Relaxed surfaces of FeAlSi (I4mm)

Miller indices refer to the conventional cell with roughly a = 3.1 Å, c = 7.8 Å. A slab's termination, or an adsorbate's site, needn't be the most stable one. Unless it was free, the lattice is the bulk crystal's, which may come from another functional.

A (110) slab (8 Al, 8 Fe and 8 Si atoms), relaxed in r2SCAN:
24
Lattice="4.3139 0 0 0 7.7855 0 0 0 20.6109" pbc="T T F"
Al 2.157 1.354 7.042
Si 0 2.75 7.021
Al 0 5.247 7.042
Si 2.157 6.642 7.021
Fe 0 0.022 7.174
Fe 2.157 3.915 7.174
Al 0 1.355 9.221
Si 2.157 2.778 9.236
Al 2.157 5.247 9.221
Si 0 6.671 9.236
Fe 0 3.883 9.262
Fe 2.157 7.776 9.262
Fe 2.157 3.883 11.349
Fe 0 7.776 11.349
Al 2.157 1.355 11.39
Si 0 2.778 11.375
Al 0 5.247 11.39
Si 2.157 6.671 11.375
Fe 2.157 0.022 13.436
Fe 0 3.915 13.436
Al 0 1.354 13.569
Si 2.157 2.75 13.589
Al 2.157 5.247 13.569
Si 0 6.642 13.589

A (110) slab with H added as an adsorbate (16 Al, 16 Fe, 1 H and 16 Si atoms, net moment 0.5 μB), relaxed in r2SCAN with the first 24 atoms held:
49
Lattice="-8.6278 0 0 -4.3139 -7.7855 0 0 0 20.6109" pbc="T T F"
Al -10.785 -6.431 5.792
Al -6.471 -6.431 5.792
Si -8.628 -5.036 5.771
Si -4.314 -5.036 5.771
Al -8.628 -2.539 5.792
Al -4.314 -2.539 5.792
Si -6.471 -1.143 5.771
Si -2.157 -1.143 5.771
Fe -8.628 -7.763 5.924
Fe -4.314 -7.763 5.924
Fe -6.471 -3.871 5.924
Fe -2.157 -3.871 5.924
Al -8.628 -6.431 7.971
Al -4.314 -6.431 7.971
Si -10.785 -5.007 7.986
Si -6.471 -5.007 7.986
Fe -8.628 -3.903 8.012
Fe -4.314 -3.903 8.012
Al -6.471 -2.538 7.971
Al -2.157 -2.538 7.971
Si -8.628 -1.114 7.986
Si -4.314 -1.114 7.986
Fe -6.471 -0.01 8.012
Fe -2.157 -0.01 8.012
Al -10.78 -6.432 10.143
Al -6.472 -6.435 10.135
Si -8.624 -5.013 10.131
Si -4.311 -5.014 10.132
Fe -10.779 -3.903 10.103
Fe -6.47 -3.899 10.085
Al -4.311 -2.553 10.116
Si -6.471 -1.117 10.125
Si -2.156 -1.122 10.127
Fe -8.632 -0.01 10.13
Fe -4.303 -0.014 10.122
Al -8.624 -2.543 10.15
Fe -10.759 -7.754 12.197
Fe -6.48 -7.742 12.18
Fe -8.607 -3.891 12.201
Fe -4.3 -3.856 12.186
Si -10.768 -5.043 12.341
Si -6.447 -5.009 12.291
Al -6.481 -2.523 12.324
Al -2.135 -2.525 12.321
Si -4.314 -1.175 12.282
Al -8.58 -6.449 12.375
Al -4.318 -6.425 12.352
Si -8.633 -1.12 12.355
H -7.097 -7.416 13.565
